Relaxed point defects in Ti3Hf2C4 (C2/m)

Each is one defect in a periodic cell, named by the atoms that it adds and removes. Nearby atoms may have rearranged, and its site needn't be the most stable one. Unless it was free, the lattice is the bulk crystal's, which may come from another functional.

One C vacancy (C31Hf16Ti24), relaxed in r2SCAN:
71
Lattice="3.9357 -6.3835 -6.7214 -3.9357 -6.3835 6.7214 -2.7055 0 -13.1264" pbc="T T T"
Hf 0.146 -6.384 -14.55
C -1.309 -7.98 -13.847
C -1.309 -4.787 -13.847
Ti -2.701 -6.384 -13.13
C 1.189 -6.384 -12.572
Hf -0.265 -7.976 -11.867
Hf -0.265 -4.791 -11.867
C -1.75 -9.579 -11.137
C -1.759 -6.384 -11.128
C -1.75 -3.189 -11.137
Ti 2.271 -6.384 -10.748
Ti -3.039 -11.181 -10.581
Ti -3.011 -7.981 -10.595
Ti -3.011 -4.786 -10.595
Ti -3.039 -1.586 -10.581
Ti -1.04 -9.587 -9.114
Ti -1.048 -6.384 -9.084
Ti -1.04 -3.18 -9.114
C 2.984 -6.384 -8.723
C -2.296 -11.171 -8.565
C -2.288 -7.975 -8.552
C -2.288 -4.792 -8.552
C -2.296 -1.596 -8.565
Hf 1.516 -7.975 -7.988
Hf 1.516 -4.792 -7.988
Hf -3.854 -6.384 -7.901
Hf -3.79 -9.566 -7.824
Hf -3.79 -3.201 -7.824
C 0.039 -9.569 -7.278
C 0.015 -6.384 -7.272
C 0.039 -3.198 -7.278
C -5.239 -7.975 -7.123
C -5.239 -4.792 -7.123
Ti 3.932 -6.384 -6.716
Ti -1.351 -11.183 -6.563
Ti -1.278 -8.074 -6.605
Ti -1.278 -4.693 -6.605
Ti -1.351 -1.584 -6.563
C 2.535 -7.98 -6.001
C 2.535 -4.787 -6.001
C -2.748 -9.543 -5.841
C -2.748 -3.224 -5.841
Hf 1.098 -9.575 -5.288
Hf 1.074 -6.384 -5.305
Hf 1.098 -3.192 -5.288
Hf -4.258 -8.009 -5.122
Hf -4.258 -4.758 -5.122
C -0.411 -11.173 -4.559
C -0.434 -7.966 -4.567
C -0.434 -4.801 -4.567
C -0.411 -1.594 -4.559
C -5.688 -6.384 -4.41
Ti -1.669 -9.569 -4.029
Ti -1.656 -6.384 -3.969
Ti -1.669 -3.198 -4.029
Ti 0.313 -11.169 -2.542
Ti 0.317 -7.996 -2.534
Ti 0.317 -4.771 -2.534
Ti 0.313 -1.598 -2.542
Ti -4.969 -6.384 -2.392
C -0.95 -9.571 -1.999
C -0.939 -6.384 -2.023
C -0.95 -3.196 -1.999
Hf -2.443 -7.986 -1.253
Hf -2.443 -4.781 -1.253
C -3.887 -6.384 -0.561
Ti -0.003 -9.583 0.001
Ti -0.003 -3.185 0.001
C -1.395 -7.976 0.722
C -1.395 -4.791 0.722
Hf -2.84 -6.384 1.431
